Relaxed structures from a DFT study of the (30-31)[1-210] symmetric tilt grain boundary in hcp Re

They can include metastable forms and reference structures, such as a clean host or a free molecule. Learned potentials proposed many of the starting structures, and made any amorphous part.

One form of the boundary (Re64), relaxed in r2SCAN:
64
Lattice="2.7583 0 0 -1.3791 13.5973 0 0 0 25.4237" pbc="T T T"
Re 0 6.297 -0.002
Re 0 13.144 0.653
Re 0 1.937 1.124
Re 0 8.773 1.174
Re 1.379 11.181 1.817
Re 0 4.408 2.159
Re 1.379 6.745 2.457
Re 1.379 13.549 3.083
Re 1.379 2.396 3.384
Re 1.379 9.154 3.444
Re 0 11.463 4.293
Re 1.379 4.95 4.492
Re 0 7.335 4.983
Re 1.379 0.443 5.461
Re 0 2.807 5.607
Re 1.379 9.603 5.858
Re 1.379 12.069 6.719
Re 0 5.434 6.867
Re 1.379 7.64 7.656
Re 1.379 3.334 7.771
Re 0 0.995 7.862
Re 0 9.961 8.096
Re 0 12.548 9.071
Re 1.379 5.61 9.302
Re 0 3.2 9.896
Re 0 7.864 10.213
Re 1.379 10.331 10.293
Re 0 0.722 10.803
Re 0 5.298 11.597
Re 0 12.135 11.615
Re 1.379 2.787 12.155
Re 0 9.605 12.553
Re 1.379 7.301 12.71
Re 1.379 0.454 13.365
Re 1.379 11.661 13.836
Re 1.379 4.824 13.886
Re 0 2.417 14.529
Re 1.379 9.189 14.87
Re 0 6.853 15.169
Re 0 0.049 15.795
Re 0 11.201 16.096
Re 0 4.443 16.156
Re 1.379 2.134 17.005
Re 0 8.648 17.204
Re 1.379 6.262 17.695
Re 0 13.154 18.173
Re 1.379 10.791 18.319
Re 0 3.995 18.57
Re 0 1.528 19.43
Re 1.379 8.163 19.579
Re 0 5.957 20.367
Re 0 10.263 20.483
Re 1.379 12.602 20.574
Re 1.379 3.636 20.808
Re 1.379 1.05 21.783
Re 0 7.987 22.013
Re 1.379 10.398 22.608
Re 1.379 5.733 22.925
Re 0 3.266 23.005
Re 1.379 12.875 23.515
Re 1.379 1.462 24.327
Re 1.379 8.299 24.309
Re 0 10.81 24.867
Re 1.379 3.993 25.265

One form of the boundary (Re70), relaxed in r2SCAN:
70
Lattice="2.7583 0 0 -1.3791 13.5973 0 0 0 27.6751" pbc="T T T"
Re 1.379 7.148 0.125
Re 0 0.388 0.646
Re 1.379 2.886 1.012
Re 1.379 9.557 1.253
Re 0 11.779 1.414
Re 1.379 5.305 2.249
Re 0 7.616 2.455
Re 1.379 1.231 2.883
Re 1.379 12.62 3.416
Re 0 3.394 3.582
Re 0 10.203 3.672
Re 1.379 7.967 4.668
Re 0 1.115 5.232
Re 0 5.616 5.261
Re 0 12.351 5.624
Re 1.379 3.37 5.966
Re 1.379 10.087 6.121
Re 0 7.8 6.92
Re 1.379 0.878 7.522
Re 1.379 5.455 7.778
Re 1.379 12.197 7.903
Re 0 3.11 8.331
Re 1.379 9.577 8.807
Re 0 7.302 9.389
Re 0 0.379 9.809
Re 0 11.611 10.171
Re 0 4.828 10.285
Re 1.379 2.544 10.699
Re 0 9.193 11.301
Re 1.379 6.869 11.651
Re 0 13.511 12.139
Re 1.379 11.238 12.528
Re 1.379 4.385 12.678
Re 0 2.062 12.975
Re 1.379 8.708 13.668
Re 0 6.449 13.963
Re 1.379 13.209 14.483
Re 0 10.711 14.85
Re 0 4.04 15.09
Re 1.379 1.819 15.252
Re 0 8.293 16.086
Re 1.379 5.981 16.293
Re 0 12.366 16.72
Re 0 0.978 17.254
Re 1.379 10.203 17.419
Re 1.379 3.395 17.51
Re 0 5.63 18.506
Re 1.379 7.981 19.098
Re 1.379 12.482 19.07
Re 1.379 1.246 19.462
Re 0 10.228 19.804
Re 0 3.51 19.959
Re 1.379 5.798 20.757
Re 0 12.719 21.36
Re 0 8.143 21.615
Re 0 1.4 21.741
Re 1.379 10.487 22.168
Re 0 4.02 22.645
Re 1.379 6.295 23.226
Re 1.379 13.219 23.646
Re 1.379 1.986 24.009
Re 1.379 8.77 24.123
Re 0 11.054 24.536
Re 1.379 4.404 25.138
Re 0 6.728 25.489
Re 1.379 0.086 25.976
Re 0 2.359 26.366
Re 0 9.213 26.515
Re 1.379 11.536 26.813
Re 0 4.889 27.505

One form of the boundary (Re62), relaxed in r2SCAN:
62
Lattice="2.7583 0 0 -1.3791 13.5973 0 0 0 24.6267" pbc="T T T"
Re 2.069 0.552 0.52
Re -0.69 7.31 0.787
Re 0.69 9.621 0.964
Re 2.069 2.905 1.882
Re 0.69 5.297 1.878
Re 0.69 12.195 2.267
Re 0.69 0.835 3.042
Re -0.69 10.121 3.108
Re 0.69 7.695 3.203
Re 2.069 5.339 4.106
Re -0.69 12.158 4.705
Re 0.69 2.984 4.752
Re 0.69 9.682 5.236
Re 2.069 0.786 5.492
Re -0.69 7.452 5.629
Re 0.69 5.175 6.38
Re 0.69 11.92 7.03
Re 2.069 2.849 7.314
Re -0.69 9.68 7.437
Re 0.69 0.477 7.913
Re -0.69 7.017 8.285
Re 0.69 4.735 8.837
Re -0.69 11.484 9.367
Re 0.69 9.076 9.635
Re 0.69 2.241 9.823
Re 0.69 13.55 10.4
Re 0.69 6.688 10.734
Re 2.069 4.314 11.058
Re 0.69 11.052 11.734
Re -0.69 8.753 11.93
Re 2.069 1.865 12.24
Re -0.69 13.046 12.833
Re 2.069 6.287 13.1
Re 0.69 3.976 13.277
Re 0.69 8.301 14.192
Re -0.69 10.692 14.195
Re 0.69 1.402 14.58
Re 2.069 3.476 15.421
Re 0.69 12.762 15.356
Re 0.69 5.903 15.516
Re -0.69 8.259 16.419
Re 2.069 1.439 17.018
Re 0.69 10.613 17.066
Re 0.69 3.916 17.549
Re -0.69 12.812 17.805
Re 2.069 6.145 17.942
Re 0.69 8.423 18.693
Re 0.69 1.677 19.343
Re -0.69 10.748 19.628
Re 2.069 3.917 19.751
Re 0.69 13.12 20.226
Re 2.069 6.581 20.599
Re 0.69 8.863 21.15
Re 2.069 2.114 21.68
Re 0.69 4.522 21.948
Re 0.69 11.357 22.136
Re 0.69 0.047 22.713
Re 0.69 6.909 23.047
Re -0.69 9.283 23.371
Re 0.69 2.545 24.048
Re 2.069 4.844 24.243
Re -0.69 11.733 24.554

One form of the boundary (Re64), relaxed in r2SCAN:
64
Lattice="2.7583 0 0 -1.3791 13.5973 0 0 0 25.4537" pbc="T T T"
Re -0.01 11.911 0.114
Re -0.006 0.642 0.642
Re -0.012 7.47 1.044
Re 1.367 9.838 1.216
Re -0.008 3.098 1.848
Re 1.368 5.42 2.242
Re 1.368 12.315 2.528
Re 1.377 1.072 3.072
Re 1.366 7.939 3.33
Re -0.014 10.241 3.499
Re 1.368 3.458 4.225
Re -0.014 5.884 4.53
Re -0.036 12.813 4.875
Re 0.005 1.465 5.629
Re -0.01 8.293 5.69
Re 1.365 10.612 5.709
Re -0.011 4.066 6.479
Re 1.35 6.327 6.952
Re -0.001 11.688 7.611
Re 1.375 9.232 7.933
Re 1.376 2.387 8.016
Re 0 0.124 8.577
Re 0.006 4.604 9.166
Re 1.41 6.973 9.316
Re 1.383 11.258 9.87
Re 0.011 8.995 10.328
Re 0.005 2.132 10.432
Re 0.004 13.368 10.935
Re 0.017 6.435 11.498
Re 1.388 4.128 11.58
Re 0.007 10.945 12.23
Re 1.391 8.555 12.619
Re 1.389 1.686 12.841
Re 1.385 12.956 13.369
Re 1.391 6.127 13.771
Re 0.012 3.759 13.943
Re 1.387 10.499 14.575
Re 0.011 8.178 14.969
Re 0.011 1.282 15.254
Re 0.002 12.525 15.799
Re 0.013 5.658 16.057
Re 1.394 3.356 16.226
Re 0.011 10.139 16.951
Re 1.393 7.714 17.257
Re 1.416 0.785 17.602
Re 0.015 2.985 18.436
Re 1.389 5.304 18.417
Re 1.374 12.133 18.356
Re 1.39 9.531 19.206
Re 0.029 7.271 19.679
Re 1.381 1.909 20.338
Re 0.004 4.366 20.659
Re 0.003 11.211 20.743
Re 1.379 13.473 21.304
Re 1.373 8.994 21.893
Re -0.031 6.624 22.043
Re -0.004 2.34 22.597
Re 1.368 4.603 23.055
Re 1.374 11.465 23.159
Re 1.376 0.229 23.662
Re 1.362 7.162 24.225
Re -0.009 9.47 24.307
Re 1.373 2.652 24.957
Re -0.012 5.042 25.346

The cleaved cell (Re64), relaxed in r2SCAN:
64
Lattice="2.7583 0 0 -1.3791 13.5973 0 0 0 38.4237" pbc="T T F"
Re 0.046 6.04 6.858
Re 1.425 3.761 7.215
Re 0.046 10.405 7.614
Re 1.425 8.115 7.893
Re 1.425 1.274 8.3
Re 1.425 12.503 8.648
Re 1.425 5.565 9.055
Re 0.046 3.284 9.496
Re 1.425 10.047 9.846
Re 0.046 7.718 10.231
Re 0.046 0.819 10.63
Re 0.046 12.084 11.007
Re 0.046 5.246 11.408
Re 1.425 2.852 11.831
Re 0.046 9.62 12.218
Re 1.425 7.279 12.599
Re 1.425 0.385 13.004
Re 1.425 11.676 13.397
Re 1.425 4.796 13.671
Re 0.046 2.38 14.194
Re 1.425 9.171 14.578
Re 0.046 6.855 14.979
Re 0.046 0.016 15.445
Re 0.046 11.204 15.716
Re 0.046 4.383 15.893
Re 1.425 2.093 16.689
Re 0.046 8.661 16.925
Re 1.425 6.234 17.435
Re 0.046 13.139 17.839
Re 1.425 10.818 17.973
Re 0.046 3.964 18.29
Re 0.046 1.496 19.112
Re 1.425 8.124 19.299
Re 0.046 5.923 20.092
Re 0.046 10.25 20.13
Re 1.425 12.582 20.244
Re 1.425 3.606 20.523
Re 1.425 1.02 21.475
Re 0.046 7.97 21.721
Re 1.425 10.353 22.267
Re 1.425 5.711 22.631
Re 0.046 3.237 22.711
Re 1.425 12.833 23.188
Re 1.425 1.427 24.016
Re 1.425 8.27 24.02
Re 0.046 10.752 24.537
Re 1.425 3.954 24.976
Re 0.046 6.258 25.124
Re 0.046 13.092 25.743
Re 0.046 1.899 26.24
Re 0.046 8.724 26.321
Re 1.425 11.121 26.9
Re 0.046 4.373 27.308
Re 1.425 6.709 27.565
Re -1.334 13.538 28.147
Re 1.425 2.375 28.532
Re 1.425 9.114 28.634
Re 0.046 11.398 29.368
Re 1.425 4.866 29.652
Re 0.046 7.223 29.928
Re 1.425 0.43 30.432
Re 0.046 2.741 30.734
Re 1.425 9.588 31.028
Re 1.425 12.026 31.566

The cleaved cell (Re64), relaxed in r2SCAN:
64
Lattice="2.7583 0 0 -1.3791 13.5973 0 0 0 38.4237" pbc="T T F"
Re 1.382 5.651 6.833
Re 0.002 3.35 7.205
Re 1.382 10.018 7.619
Re 0.002 7.724 7.886
Re 0.002 0.884 8.311
Re 0.002 12.111 8.662
Re 0.002 5.171 9.016
Re 1.382 2.882 9.502
Re 0.002 9.677 9.854
Re 1.382 7.322 10.222
Re 1.382 0.428 10.653
Re 1.382 11.717 11.025
Re 1.382 4.867 11.337
Re 0.002 2.423 11.85
Re 1.382 9.198 12.218
Re 0.002 6.894 12.618
Re 0.002 0.053 13.086
Re 0.002 11.239 13.354
Re 0.002 4.417 13.539
Re 1.382 2.126 14.338
Re 0.002 8.705 14.57
Re 1.382 6.268 15.078
Re 0.002 13.176 15.485
Re 1.382 10.862 15.608
Re 0.002 3.996 15.94
Re 0.002 1.533 16.763
Re 1.382 8.155 16.93
Re 0.002 5.96 17.735
Re 0.002 10.28 17.762
Re 1.382 12.616 17.903
Re 1.382 3.647 18.171
Re 1.382 1.062 19.122
Re 0.002 8.014 19.353
Re 1.382 10.398 19.897
Re 1.382 5.74 20.268
Re 0.002 3.273 20.362
Re 1.382 12.874 20.832
Re 1.382 8.293 21.642
Re 1.382 1.463 21.667
Re 0.002 10.801 22.164
Re 1.382 3.994 22.623
Re 0.002 6.297 22.747
Re 0.002 13.131 23.38
Re 0.002 1.95 23.896
Re 0.002 8.761 23.929
Re 1.382 11.173 24.541
Re 0.002 4.389 24.943
Re 1.382 6.737 25.207
Re 1.382 13.554 25.793
Re 1.382 2.404 26.18
Re 1.382 9.153 26.186
Re 0.002 11.48 26.995
Re 1.382 4.951 27.302
Re 0.002 7.313 27.708
Re 1.382 0.484 28.146
Re 0.002 2.851 28.49
Re 1.382 9.608 28.616
Re 1.382 12.09 29.396
Re 0.002 5.327 29.633
Re 1.382 7.604 30.115
Re 0.002 0.989 30.461
Re 1.382 3.276 30.714
Re 0.002 10.072 30.8
Re 0.002 12.519 31.591
